Relaxed point defects in Ca2HfY2Si3O13 (P-1)

Each is one defect in a periodic cell, named by the atoms that it adds and removes. Nearby atoms may have rearranged, and its site needn't be the most stable one. Unless it was free, the lattice is the bulk crystal's, which may come from another functional.

O in place of one Y atom (Ca12Hf6O79Si18Y11, charge -2, atomic moments summing to 0.9 μB), loosely relaxed in r2SCAN+rVV10:
126
Lattice="-4.6835 6.5733 -7.9441 -4.4098 6.9008 7.9448 9.2774 6.7374 0.0008" pbc="T T T"
O -2.955 9.472 -6.269
O -2.621 7.079 -6.035
O 1.712 11.864 -5.815
O 4.051 13.035 -5.326
Ca -0.114 6.673 -5.163
Ca 0.265 10.006 -5.177
O 3.842 10.465 -5.198
Ca -0.062 13.343 -5.236
Si -2.668 8.405 -5.033
Si 3.043 11.849 -4.87
O 1.865 8.17 -4.711
O 1.867 14.936 -4.736
O -1.261 8.557 -4.342
O -4.024 8.368 -4.179
O -3.294 4.8 -3.803
O -0.604 4.938 -3.761
O -3.236 11.586 -3.835
O -0.531 11.679 -3.763
O 2.868 11.939 -3.261
Si 1.582 8.247 -3.094
Si 1.657 14.978 -3.123
Si -1.956 4.928 -2.904
O 0.999 9.726 -2.88
Si -1.897 11.652 -2.932
O 0.817 16.34 -2.804
Ca -4.449 6.72 -2.656
O 0.678 6.991 -2.725
Ca -4.711 10.038 -2.718
Ca 4.392 10.055 -2.748
O 0.64 13.769 -2.739
O 2.954 14.963 -2.163
O 2.933 8.198 -2.115
O -2.026 13.021 -2.011
Y 0.934 5.002 -1.902
O -2.125 6.181 -1.881
Y 8.1 8.346 -1.871
Y 1.016 11.659 -1.917
Y -1.04 15.071 -1.862
Y 1.07 18.4 -1.896
O -1.8 3.782 -1.744
O -1.875 10.606 -1.707
O 5.66 8.519 -1.517
O -3.453 15.288 -1.539
O -3.804 8.499 -1.431
O 4.969 5.063 -0.858
O 5.009 11.805 -0.839
O -4.237 11.906 -0.839
O 2.713 3.637 -0.699
O -6.46 10.412 -0.685
O 2.806 10.39 -0.702
O 2.561 6.193 -0.49
O -6.729 12.937 -0.472
O 2.56 12.947 -0.474
O 0.36 9.071 -0.273
O 0.27 1.61 -0.143
Si 3.536 4.928 -0.098
Hf -2.218 5.17 -0.062
Si -5.664 11.737 -0.092
Si 3.581 11.711 -0.098
Hf -2.159 11.825 -0.078
O 0.453 15.146 -0.137
O 0.381 7.73 -0.008
Hf 2.466 8.335 -0.029
Hf -6.849 15.077 0.018
Hf 2.429 15.102 -0.006
O -0.236 5.05 0.1
Si -3.439 8.5 0.087
Si 5.837 8.502 0.071
O -0.175 11.863 0.058
Si -3.339 15.23 0.062
O -0.129 18.537 0.084
O 6.856 7.264 0.432
O -2.259 14.031 0.407
O -2.517 7.228 0.582
O -2.629 9.809 0.704
O 6.617 9.808 0.678
O -2.545 16.554 0.673
O 4.377 8.347 0.809
O -4.781 15.054 0.78
O -4.868 8.44 0.945
O 3.642 4.904 1.499
O -5.551 11.711 1.504
O 3.674 11.674 1.501
O 1.891 9.611 1.656
O 1.94 16.389 1.737
Y 1.204 5.11 1.839
Y 1.255 11.863 1.812
Y -0.854 1.824 1.86
O 2.2 7.205 1.925
Y -0.985 8.523 1.875
Y -7.941 11.869 1.851
O 2.2 13.955 1.938
Y -0.775 15.271 1.861
O -2.788 12.009 2.134
O -2.852 5.216 2.189
Ca 4.727 13.533 2.648
O -0.531 6.439 2.652
Ca -4.302 10.187 2.705
Ca 4.952 10.174 2.717
O -0.616 10.608 2.672
O -0.43 13.169 2.669
O -0.662 3.872 2.759
Si 2.009 8.529 2.881
Si 2.088 15.271 2.917
Si -1.451 11.962 3.049
Si -1.509 5.216 3.093
O -2.674 8.394 3.273
O 0.642 8.52 3.706
O 3.351 8.679 3.759
O 0.73 15.256 3.768
O 3.438 15.378 3.785
O 1.514 11.688 4.132
O 4.22 11.866 4.15
O -1.684 5.274 4.709
O -1.617 11.95 4.668
Si -2.881 8.414 4.884
Si 2.867 11.827 4.996
Ca 0.226 6.852 5.239
O -3.709 9.766 5.217
Ca -0.056 10.189 5.197
Ca 0.246 13.565 5.238
O -3.873 7.186 5.252
O -1.537 8.363 5.796
O 2.723 13.14 5.975
O 3.034 10.726 6.192
Hf 2.589 12.017 7.915

O in place of one Y atom (Ca12Hf6O79Si18Y11, charge -4, atomic moments summing to 0.9 μB), loosely relaxed in r2SCAN+rVV10:
126
Lattice="-4.6835 6.5733 -7.9441 -4.4098 6.9008 7.9448 9.2774 6.7374 0.0008" pbc="T T T"
O -2.952 9.503 -6.286
O -2.589 7.104 -6.039
O 1.751 11.905 -5.814
O 4.099 13.048 -5.343
Ca 0.318 10.045 -5.16
O 3.848 10.48 -5.205
Ca -0.078 6.696 -5.145
Si -2.643 8.442 -5.055
Si 3.08 11.883 -4.864
O 1.898 8.18 -4.717
O 1.944 14.936 -4.693
O -1.227 8.603 -4.384
O -3.987 8.39 -4.179
O -3.276 4.692 -3.834
O -0.605 4.952 -3.789
O -3.202 11.585 -3.839
O -0.497 11.726 -3.78
O 2.906 11.98 -3.255
Si 1.603 8.247 -3.084
Si 1.705 14.976 -3.087
Si -1.954 4.88 -2.929
O 1.057 9.746 -2.915
Si -1.859 11.695 -2.947
O 0.682 6.978 -2.801
Ca 4.322 9.997 -2.798
Ca -4.713 10.077 -2.752
O 0.887 16.354 -2.777
O 0.68 13.784 -2.691
Ca -4.391 6.784 -2.6
O 2.947 8.173 -2.111
O 3.004 14.949 -2.117
O -2.024 13.073 -2.04
Y -1.131 1.626 -1.87
Y 0.892 5.027 -1.881
O -2.231 6.152 -1.946
Y 1.021 11.64 -1.86
Y 1.101 18.423 -1.902
Y -1.001 15.092 -1.841
O -1.673 3.792 -1.745
O -1.764 10.669 -1.711
O 5.717 8.514 -1.514
O -3.69 8.645 -1.466
O -3.427 15.335 -1.533
O 4.976 5.125 -0.857
O 5.039 11.086 -0.877
O -4.215 11.929 -0.865
O 2.763 3.635 -0.711
O -6.437 10.43 -0.699
O 2.655 10.467 -0.625
O -6.699 12.95 -0.472
O 2.481 6.16 -0.423
O 2.441 12.916 -0.405
O 0.314 1.625 -0.155
O 4.926 12.976 -0.249
Si 3.543 4.948 -0.096
Hf -2.29 5.226 -0.085
Si -5.633 11.744 -0.105
Si 3.661 11.764 -0.087
Hf -2.135 11.854 -0.08
O 0.492 15.165 -0.112
Hf 7.035 5.158 -0.032
O 0.509 8.319 0.016
Hf 2.37 8.399 0.014
Hf -6.812 15.096 -0.002
Hf 2.471 15.078 0.009
O -0.284 5.122 0.113
Si 5.882 8.533 0.083
Si -3.335 8.572 0.062
O -0.181 11.889 0.1
Si -3.315 15.267 0.062
O -0.094 18.552 0.085
O 6.913 7.276 0.42
O -2.228 14.071 0.397
O -2.32 7.373 0.555
O 6.748 9.793 0.698
O -2.578 9.911 0.703
O -2.529 16.593 0.673
O -4.753 15.063 0.773
O 4.471 8.402 0.882
O -4.78 8.533 0.921
O 3.684 4.903 1.496
O 3.681 11.626 1.533
O -5.505 11.72 1.489
O 1.977 16.398 1.728
Y -0.806 1.857 1.847
Y 1.218 5.186 1.794
Y -0.805 8.57 1.757
O 1.975 9.661 1.786
Y -7.901 11.883 1.847
Y 1.335 11.855 1.771
Y -0.749 15.29 1.869
O 2.296 7.216 2.022
O 2.308 13.979 1.953
O -2.811 5.261 2.146
O -2.737 12.065 2.151
Ca 4.754 13.533 2.53
O -0.471 6.477 2.669
Ca 4.653 6.802 2.69
Ca -4.208 10.207 2.689
Ca 4.99 10.174 2.706
O -0.569 10.638 2.704
O -0.369 13.198 2.661
O -0.638 3.907 2.762
Si 2.145 15.3 2.921
Si 2.091 8.55 2.954
Si -1.473 5.264 3.066
Si -1.392 11.999 3.06
O -2.622 8.388 3.244
O 0.716 8.534 3.764
O 3.436 8.709 3.828
O 0.777 15.256 3.751
O 3.49 15.427 3.788
O 1.562 11.721 4.133
O 4.278 11.893 4.148
O -1.675 5.311 4.682
O -1.574 11.998 4.681
Si -2.833 8.423 4.845
Si 2.919 11.846 4.985
Ca 0.258 6.873 5.221
O -3.636 9.793 5.19
Ca -0.036 10.211 5.17
Ca 0.288 13.587 5.241
O -3.83 7.214 5.271
O -1.499 8.371 5.787
O 2.772 13.155 5.972
O 3.08 10.751 6.189

O in place of one Hf atom (Ca12Hf5O79Si18Y12, charge -2), loosely relaxed in r2SCAN+rVV10:
126
Lattice="-4.6835 6.5733 -7.9441 -4.4098 6.9008 7.9448 9.2774 6.7374 0.0008" pbc="T T T"
O -3.105 9.232 -6.349
Y -5.672 8.398 -5.931
O 1.719 11.851 -5.815
O -2.401 6.782 -5.388
Ca -0.091 6.581 -5.261
Ca 0.245 9.982 -5.264
O 4.054 13.032 -5.25
O 3.894 10.463 -5.217
Si -2.714 8.273 -4.957
Si 3.056 11.804 -4.881
O 1.919 8.22 -4.661
O 1.777 14.938 -4.682
O -4.113 8.406 -4.17
O -1.459 8.838 -4.134
O -3.264 4.669 -3.77
O -0.527 4.903 -3.756
O -3.2 11.522 -3.842
O -0.479 11.692 -3.79
O 2.838 11.835 -3.269
Si 1.636 8.237 -3.072
Si 1.631 14.962 -3.056
Si -1.904 4.905 -2.95
Si -1.852 11.649 -2.974
Ca 4.424 10.025 -2.75
Ca -4.481 6.656 -2.748
O 0.589 7.049 -2.701
O 0.803 9.594 -2.723
Ca -4.768 10.039 -2.699
Ca -4.433 13.443 -2.654
O 0.849 16.337 -2.698
O 0.629 13.759 -2.649
O 3.007 14.863 -2.207
O 2.95 8.209 -2.11
O -2.066 6.252 -2.013
O -2.006 12.978 -2.004
Y -1.142 1.633 -1.927
Y 1.007 4.908 -1.885
Y -1.084 8.365 -1.86
Y 1.017 11.667 -1.896
Y -1.075 15.091 -1.798
Y 1.078 18.427 -1.844
O -1.734 3.841 -1.707
O -1.715 10.574 -1.749
O -3.505 8.512 -1.516
O 5.725 8.556 -1.513
O -3.493 15.271 -1.427
O 2.766 3.879 -0.926
O 5.028 11.855 -0.87
O -4.184 11.861 -0.842
O 4.98 5.295 -0.743
O -6.198 10.17 -0.72
O 2.788 10.403 -0.701
O 2.543 12.924 -0.472
O 2.459 6.312 -0.393
O -6.828 12.582 -0.352
Si 3.497 5.047 -0.115
O 0.348 8.437 -0.055
Si -5.602 11.574 -0.076
Si 3.598 11.711 -0.114
Hf -2.132 11.883 -0.057
O 0.472 15.115 -0.133
O 0.076 1.804 0.022
Hf -2.192 5.134 -0.038
Hf 7.007 5.137 -0.023
Hf 2.323 8.379 0.034
Hf 2.441 15.048 -0.009
O -0.231 5.137 0.094
Si -3.38 8.478 0.08
Si 5.828 8.522 0.085
O -0.157 11.808 0.073
O -0.142 18.575 0.107
Si -3.31 15.245 0.167
O 1.465 1.788 0.353
O -2.31 7.266 0.418
O -2.173 14.035 0.384
O 6.862 7.307 0.486
O -2.586 9.803 0.664
O 6.598 9.848 0.703
O -2.413 16.573 0.652
O -4.8 8.274 0.838
O 4.387 8.384 0.832
O -4.556 15.14 1.141
O 3.537 4.871 1.492
O -5.427 11.556 1.513
O 3.728 11.696 1.477
O 1.943 16.373 1.695
Y 1.202 5.16 1.818
O 1.983 9.674 1.752
Y -7.869 11.908 1.802
Y 1.299 11.864 1.834
Y -0.723 15.314 1.838
Y -0.862 8.549 1.935
O 2.199 7.239 1.983
O 2.266 13.962 1.951
O -2.819 5.288 2.133
O -2.725 12.027 2.06
O -0.383 13.195 2.592
O -0.664 3.914 2.723
O -0.485 6.464 2.693
Ca 4.621 6.777 2.658
Ca -4.195 10.159 2.744
Ca 4.939 10.19 2.724
O -0.609 10.629 2.728
Ca 4.692 13.525 2.685
Si 2.083 8.565 2.949
Si 2.11 15.294 2.906
Si -1.41 12.017 3.021
Si -1.501 5.258 3.089
O -2.798 8.317 3.159
O 0.736 8.559 3.777
O 3.438 8.667 3.809
O 0.761 15.254 3.761
O 3.459 15.427 3.771
O 1.507 11.759 4.144
O 4.22 11.852 4.155
O -1.655 12.125 4.612
O -1.706 5.243 4.695
Si -2.825 8.37 4.816
Si 2.866 11.851 5
O -3.658 9.728 5.188
Ca 0.287 13.595 5.248
O -3.848 7.194 5.303
Ca -0.099 10.182 5.296
O -1.372 8.329 5.402
O 2.768 13.175 5.975
O 2.974 10.741 6.186

O in place of one Hf atom (Ca12Hf5O79Si18Y12, charge -4), loosely relaxed in r2SCAN+rVV10:
126
Lattice="-4.6835 6.5733 -7.9441 -4.4098 6.9008 7.9448 9.2774 6.7374 0.0008" pbc="T T T"
O -2.605 9.629 -5.937
O 1.718 11.782 -5.812
O -2.457 6.894 -5.583
Ca -0.009 9.948 -5.325
Ca 0.009 13.354 -5.275
Ca -0.153 6.603 -5.228
O 3.902 10.429 -5.194
O 4.032 12.992 -5.242
Si -2.636 8.367 -4.959
Si 3.047 11.759 -4.873
O 1.874 8.212 -4.653
O 1.836 14.973 -4.697
O -4.078 8.389 -4.199
O -1.333 8.505 -3.978
O -3.251 4.721 -3.813
O -3.235 11.585 -3.763
O -0.52 11.664 -3.801
O -0.524 4.916 -3.724
O 2.831 11.801 -3.259
Si 1.63 8.243 -3.058
Si 1.662 14.965 -3.081
Si -1.914 4.916 -2.945
Si -1.863 11.654 -2.937
Ca -4.463 6.67 -2.803
O 0.795 9.584 -2.663
Ca -4.761 10.003 -2.74
Ca 4.472 10.041 -2.742
Ca -4.43 13.435 -2.675
O 0.657 13.749 -2.693
O 0.866 16.325 -2.67
O 0.658 7.026 -2.59
O 3.016 14.846 -2.202
O 2.982 8.263 -2.142
O -2.083 6.246 -1.995
O -1.941 12.974 -1.959
Y 1.009 11.657 -1.899
Y -1.06 1.635 -1.806
Y 1.008 4.856 -1.822
Y -1.074 8.315 -1.786
Y -1.038 15.085 -1.799
O -1.81 3.842 -1.717
O -1.726 10.558 -1.733
O -3.516 8.503 -1.507
O 5.714 8.52 -1.506
O -3.467 15.228 -1.437
O 2.784 3.879 -0.862
O 5.014 5.25 -0.873
O 5.005 11.902 -0.9
O -4.161 11.921 -0.816
O -6.053 10.11 -0.687
O 2.795 10.414 -0.689
O 2.514 6.348 -0.484
O 2.505 12.921 -0.458
O -6.838 12.502 -0.387
Si 3.548 5.101 -0.163
Si -5.572 11.559 -0.071
Si 3.596 11.736 -0.122
O 0.482 15.11 -0.117
O 0.208 1.142 0.005
O -0.12 2.614 -0.035
Hf -2.197 5.129 -0.036
Hf 6.998 5.119 -0.014
Hf 2.333 8.384 0.025
O 0.361 8.483 0.004
Hf -2.132 11.871 -0.031
Hf 2.458 15.045 0.004
O -0.255 5.256 0.093
Si -3.388 8.474 0.088
Si 5.786 8.514 0.092
O -0.148 11.794 0.088
O -0.162 18.494 0.095
Si -3.278 15.208 0.156
O -2.286 7.286 0.413
O -2.129 14.019 0.395
O 6.777 7.281 0.526
O -2.391 16.544 0.62
O -2.628 9.818 0.672
O 6.456 9.887 0.705
O 4.344 8.359 0.833
O -4.793 8.21 0.851
O -4.525 15.084 1.111
O 3.7 5.078 1.428
O -5.42 11.592 1.521
O 3.747 11.731 1.466
O 1.981 16.392 1.69
Y 1.245 5.04 1.844
O 2.053 9.697 1.777
Y 1.308 11.869 1.837
Y -7.875 11.978 1.759
Y -0.887 1.791 1.878
Y -0.735 15.306 1.863
O 2.162 7.239 1.954
Y -0.842 8.516 1.958
O 2.258 13.97 1.962
O -2.811 5.304 2.144
O -2.723 12.031 2.086
O -0.386 13.19 2.628
O -0.659 3.898 2.701
Ca 4.949 10.176 2.674
O -0.595 10.623 2.718
Ca 4.698 13.531 2.728
O -0.478 6.457 2.759
Ca -4.213 10.177 2.761
Si 2.111 8.549 2.937
Si 2.129 15.316 2.909
Si -1.408 11.998 3.043
Si -1.488 5.233 3.093
O -2.79 8.349 3.113
O 0.773 8.579 3.783
O 3.468 8.618 3.803
O 0.774 15.271 3.754
O 3.468 15.434 3.784
O 1.505 11.792 4.146
O 4.205 11.808 4.135
O -1.643 12.076 4.636
O -1.715 5.182 4.7
Si -2.811 8.374 4.767
Si 2.864 11.846 5.003
O -3.825 7.17 5.178
O -3.637 9.725 5.152
Ca 0.271 13.615 5.218
Ca -0.071 10.185 5.329
O -1.357 8.335 5.353
O 2.844 13.15 6.002
Y 5.724 11.883 6.072
O 2.954 10.708 6.159

O in place of one Hf atom (Ca12Hf5O79Si18Y12, charge -1, atomic moments summing to 0.9 μB), loosely relaxed in r2SCAN+rVV10:
126
Lattice="-4.6835 6.5733 -7.9441 -4.4098 6.9008 7.9448 9.2774 6.7374 0.0008" pbc="T T T"
O -3.082 9.282 -6.329
Y -5.699 8.407 -5.91
O 1.714 11.893 -5.85
O -2.431 6.811 -5.53
Ca -0.094 6.596 -5.287
Ca 0.262 9.986 -5.252
O 4.052 13.05 -5.253
O 3.874 10.474 -5.239
Si -2.675 8.248 -4.942
Si 3.045 11.822 -4.899
O 1.905 8.221 -4.656
O 1.786 14.94 -4.687
O -4.077 8.42 -4.187
O -1.408 8.76 -4.126
O -3.27 4.699 -3.774
O -0.534 4.911 -3.768
O -3.2 11.528 -3.838
O -0.482 11.673 -3.777
O 2.821 11.838 -3.288
Si 1.634 8.233 -3.063
Si 1.634 14.964 -3.058
Si -1.907 4.902 -2.951
Si -1.856 11.646 -2.961
Ca 4.405 10.031 -2.76
Ca -4.491 6.659 -2.738
O 0.589 7.044 -2.691
O 0.804 9.588 -2.707
Ca -4.761 10.049 -2.692
O 0.634 13.756 -2.664
O 0.842 16.332 -2.704
Ca -4.446 13.452 -2.643
O 3.013 14.877 -2.214
O 2.949 8.194 -2.099
O -2.052 6.243 -2.001
O -2.004 12.974 -1.993
Y 0.984 4.924 -1.903
Y 1.016 11.67 -1.894
Y -1.077 8.362 -1.83
Y -1.074 15.083 -1.797
Y 1.09 18.413 -1.845
O -1.735 3.828 -1.716
O -1.736 10.563 -1.743
O -3.508 8.499 -1.517
O 5.718 8.562 -1.526
O -3.476 15.276 -1.434
O 2.732 3.846 -0.881
O 5.034 11.851 -0.872
O -4.191 11.86 -0.844
O 4.96 5.281 -0.739
O -6.23 10.19 -0.718
O 2.797 10.398 -0.698
O 2.546 12.923 -0.484
O 2.437 6.283 -0.377
O -6.83 12.615 -0.362
Si 3.489 5.037 -0.09
Si -5.616 11.593 -0.08
Si 3.602 11.714 -0.116
O 0.459 15.108 -0.128
O 0.38 1.753 0.02
Hf -2.197 5.135 -0.037
O 0.365 8.42 -0.039
Hf 2.335 8.377 0.042
Hf -2.146 11.881 -0.047
Hf 2.429 15.054 -0.009
O -0.227 5.077 0.102
Si -3.389 8.475 0.08
Si 5.858 8.522 0.069
O -0.168 11.806 0.077
O -0.147 18.588 0.097
Si -3.325 15.252 0.163
O 1.63 2.016 0.313
O -2.314 7.263 0.421
O 7 7.366 0.398
O -2.202 14.03 0.407
O -2.598 9.799 0.67
O 6.614 9.853 0.699
O -2.418 16.576 0.655
O -4.812 8.275 0.832
O 4.433 8.327 0.83
O -4.589 15.17 1.116
O 3.524 4.862 1.513
O -5.442 11.566 1.509
O 3.729 11.704 1.475
O 1.94 16.368 1.692
Y 1.195 5.216 1.84
O 2.011 9.681 1.754
Y -7.88 11.88 1.798
Y 1.284 11.865 1.835
Y -0.738 15.3 1.841
Y -0.882 8.549 1.938
O 2.214 7.249 1.99
O 2.253 13.952 1.953
O -2.818 5.28 2.131
O -2.733 12.016 2.081
O -0.395 13.189 2.622
O -0.662 3.908 2.732
O -0.498 6.469 2.692
Ca 4.604 6.78 2.703
Ca -4.213 10.158 2.731
Ca 4.928 10.185 2.721
O -0.613 10.617 2.734
Ca 4.691 13.525 2.677
Si 2.09 15.286 2.898
Si 2.079 8.575 2.955
Si -1.415 12.001 3.038
Si -1.504 5.255 3.092
O -2.806 8.327 3.185
O 0.722 8.557 3.766
O 3.43 8.668 3.822
O 0.745 15.26 3.759
O 3.44 15.417 3.768
O 1.502 11.717 4.137
O 4.223 11.851 4.152
O -1.65 12.082 4.638
O -1.708 5.244 4.695
Si -2.837 8.369 4.841
Si 2.862 11.833 4.987
O -3.691 9.715 5.234
Ca 0.28 13.583 5.236
O -3.873 7.195 5.323
Ca -0.095 10.167 5.281
O -1.393 8.333 5.448
O 2.73 13.164 5.945
Y 3.677 15.249 5.969
O 2.979 10.738 6.188
Hf 2.597 12.024 7.9

O in place of one Hf atom (Ca12Hf5O79Si18Y12, charge -3, atomic moments summing to 0.8 μB), loosely relaxed in r2SCAN+rVV10:
126
Lattice="-4.6835 6.5733 -7.9441 -4.4098 6.9008 7.9448 9.2774 6.7374 0.0008" pbc="T T T"
O -3.011 9.475 -6.103
Y -5.538 8.401 -5.933
O 1.721 11.791 -5.79
O -2.465 6.878 -5.527
Ca 0.182 9.962 -5.26
Ca -0.16 6.625 -5.246
O 3.907 10.441 -5.187
O 4.036 13.011 -5.233
Si -2.696 8.375 -4.979
Si 3.058 11.776 -4.857
O 1.911 8.225 -4.662
O 1.855 14.954 -4.69
O -4.087 8.368 -4.108
O -1.381 8.673 -4.06
O -3.254 4.716 -3.786
O -3.219 11.556 -3.773
O -0.497 11.686 -3.794
O -0.523 4.924 -3.747
O 2.846 11.811 -3.244
Si 1.648 8.249 -3.07
Si 1.663 14.966 -3.074
Si -1.903 4.922 -2.946
Si -1.849 11.661 -2.944
Ca -4.471 6.656 -2.737
O 0.637 7.044 -2.656
O 0.81 9.601 -2.716
Ca -4.763 10.029 -2.705
Ca 4.463 10.033 -2.732
Ca -4.431 13.443 -2.653
O 0.659 13.756 -2.683
O 0.874 16.34 -2.705
O 3.015 14.866 -2.186
O 2.978 8.245 -2.127
O -2.056 6.25 -1.987
O -1.968 12.985 -1.972
Y 1.024 4.895 -1.874
Y 1.021 11.668 -1.89
Y 1.065 18.451 -1.862
Y -1.08 8.354 -1.844
Y -1.041 15.089 -1.813
O -1.777 3.837 -1.726
O -1.702 10.579 -1.728
O -3.496 8.518 -1.494
O 5.745 8.527 -1.491
O -3.46 15.259 -1.433
O 2.743 3.861 -0.88
O 5.031 11.847 -0.865
O 5.004 5.215 -0.812
O -4.173 11.898 -0.815
O -6.161 10.17 -0.704
O 2.785 10.405 -0.684
O 2.536 6.328 -0.453
O 2.549 12.923 -0.469
O -6.838 12.58 -0.373
O -0.096 2.396 -0.105
Si 3.526 5.039 -0.129
Si -5.601 11.59 -0.071
Si 3.603 11.712 -0.108
O 0.48 15.104 -0.142
O 0.147 1.06 -0.026
Hf -2.181 5.133 -0.028
Hf 7.006 5.123 -0.006
O 0.373 8.445 -0.048
Hf 2.345 8.37 0.037
Hf -2.127 11.891 -0.034
Hf 2.453 15.052 -0.014
O -0.227 5.15 0.096
Si -3.367 8.485 0.099
Si 5.856 8.512 0.111
O -0.146 11.81 0.089
O -0.148 18.526 0.105
Si -3.286 15.233 0.163
O -2.291 7.274 0.427
O -2.141 14.034 0.392
O 6.825 7.259 0.536
O -2.379 16.558 0.639
O -2.59 9.82 0.68
O 6.61 9.85 0.713
O -4.793 8.268 0.843
O 4.4 8.407 0.84
O -4.54 15.135 1.116
O 3.629 4.947 1.472
O -5.446 11.581 1.523
O 3.736 11.699 1.483
O 1.922 16.383 1.676
O 1.997 9.672 1.763
Y 1.304 11.86 1.839
Y -7.874 11.963 1.801
Y -0.713 15.311 1.845
Y 1.234 5.03 1.867
Y -0.83 8.528 1.937
O 2.263 13.962 1.946
O 2.208 7.227 1.963
O -2.812 5.296 2.144
O -2.725 12.049 2.085
Ca 4.667 6.776 2.649
O -0.376 13.196 2.614
O -0.472 6.454 2.713
Ca -4.175 10.186 2.729
Ca 4.976 10.177 2.707
O -0.603 10.627 2.727
Ca 4.707 13.529 2.688
O -0.7 3.901 2.792
Si 2.108 8.542 2.94
Si 2.112 15.306 2.879
Si -1.403 12.015 3.036
Si -1.501 5.27 3.115
O -2.774 8.339 3.116
O 3.475 15.452 3.72
O 0.767 8.556 3.783
O 3.468 8.645 3.797
O 0.793 15.253 3.778
O 4.214 11.832 4.139
O 1.505 11.758 4.152
O -1.63 12.1 4.631
O -1.713 5.266 4.721
Si -2.812 8.376 4.77
Si 2.869 11.84 5
O -3.65 9.731 5.141
O -3.853 7.19 5.192
Ca -0.082 10.176 5.315
Ca 0.275 13.593 5.257
O -1.373 8.33 5.388
Y -5.566 8.535 5.94
O 2.797 13.165 5.974
O 2.987 10.727 6.176

O in place of one Si atom (Ca12Hf6O79Si17Y12, charge +2), loosely relaxed in r2SCAN+rVV10:
126
Lattice="-4.6835 6.5733 -7.9441 -4.4098 6.9008 7.9448 9.2774 6.7374 0.0008" pbc="T T T"
O -2.449 7.161 -6.095
O 1.734 11.904 -5.814
Ca -0.054 6.603 -5.263
Ca 0.318 10.036 -5.201
O 3.883 10.501 -5.225
O 4.08 13.092 -5.161
Ca -0.059 13.364 -5.236
O -2.562 8.5 -4.969
Si 3.053 11.853 -4.849
O 1.827 8.201 -4.668
O 1.845 14.936 -4.723
O -3.682 8.353 -4.236
O -1.389 8.419 -4.187
O -3.276 4.816 -3.783
O -0.563 4.95 -3.764
O -3.199 11.542 -3.815
O -0.486 11.678 -3.772
O 2.825 11.819 -3.245
Si 1.588 8.222 -3.058
Si 1.69 14.983 -3.105
Si -1.922 4.944 -2.922
Si -1.852 11.656 -2.94
O 0.851 16.333 -2.757
Ca -4.487 6.662 -2.652
O 0.559 7.025 -2.679
O 0.709 9.561 -2.748
Ca 4.416 10.035 -2.721
Ca -4.747 10.102 -2.65
Ca -4.415 13.408 -2.708
O 0.7 13.77 -2.673
O 3.06 14.981 -2.223
O 2.901 8.194 -2.095
O -1.984 12.97 -1.951
Y 0.956 4.931 -1.885
O -2.078 6.256 -1.944
Y 8.034 8.376 -1.935
Y 1.015 11.674 -1.879
Y -1.011 15.085 -1.861
Y 1.056 18.384 -1.856
O -1.78 3.835 -1.73
Y -1.106 8.325 -1.739
O -1.742 10.544 -1.747
O -3.537 8.523 -1.498
O 5.684 8.543 -1.501
O -3.445 15.297 -1.501
O 5.004 11.808 -0.866
O 2.862 3.599 -0.792
O -4.2 11.827 -0.831
O 4.977 5.197 -0.695
O -6.46 10.416 -0.671
O 2.733 10.4 -0.677
O 2.574 12.969 -0.501
O 2.445 6.129 -0.404
O -6.629 12.979 -0.393
O 0.389 1.79 -0.078
Si 3.513 4.92 -0.056
Si -5.625 11.7 -0.061
Si 3.567 11.709 -0.109
Hf -6.573 15.076 -0.076
O 0.425 15.143 -0.106
Hf -2.246 5.121 -0.007
Hf 7.038 5.165 -0.019
Hf 2.336 8.34 0.045
O 0.356 8.356 -0.047
Hf -2.13 11.854 -0.024
Hf 2.386 15.087 0.009
O -0.287 5.148 0.094
Si -3.423 8.51 0.1
Si 5.832 8.507 0.093
O -0.17 11.807 0.1
Si -3.275 15.277 0.088
O -0.08 18.67 0.139
O 6.944 7.324 0.425
O -2.416 7.259 0.484
O -2.29 14.019 0.468
O -2.565 9.797 0.679
O 6.635 9.822 0.691
O -2.482 16.58 0.702
O 4.401 8.329 0.846
O 1.011 2.737 0.904
O -4.857 8.421 0.853
O -4.726 15.167 0.853
O 3.463 4.697 1.544
O -5.529 11.686 1.537
O 3.697 11.691 1.485
O 1.947 9.632 1.744
O 1.945 16.385 1.737
Y 1.146 5.147 1.831
Y -0.934 1.809 1.914
Y -0.877 8.517 1.92
Y 1.281 11.843 1.864
Y -7.931 11.855 1.897
O 2.224 13.964 1.927
Y -0.753 15.279 1.887
O 2.187 7.197 1.965
O -2.755 11.988 2.121
O -2.813 5.222 2.163
Ca 4.704 13.512 2.617
O -0.502 6.414 2.703
Ca -4.246 10.161 2.743
Ca 4.925 10.173 2.727
O -0.419 13.172 2.665
O -0.617 10.597 2.763
O -0.658 3.833 2.864
Si 2.048 8.524 2.936
Si 2.094 15.269 2.92
Si -1.51 5.21 3.136
Si -1.433 11.974 3.076
O -2.713 8.283 3.281
O 0.68 8.508 3.758
O 3.397 8.638 3.806
O 0.744 15.256 3.78
O 3.456 15.378 3.778
O 1.537 11.686 4.167
O 4.254 11.898 4.174
O -1.708 5.3 4.745
O -1.646 12.033 4.688
Si -2.88 8.371 4.894
Si 2.894 11.849 5.016
O -3.674 9.756 5.21
Ca -0.036 10.199 5.171
Ca 0.268 13.58 5.284
O -3.88 7.224 5.46
O -1.499 8.331 5.77
O 2.712 13.166 5.984
O 3.096 10.768 6.235
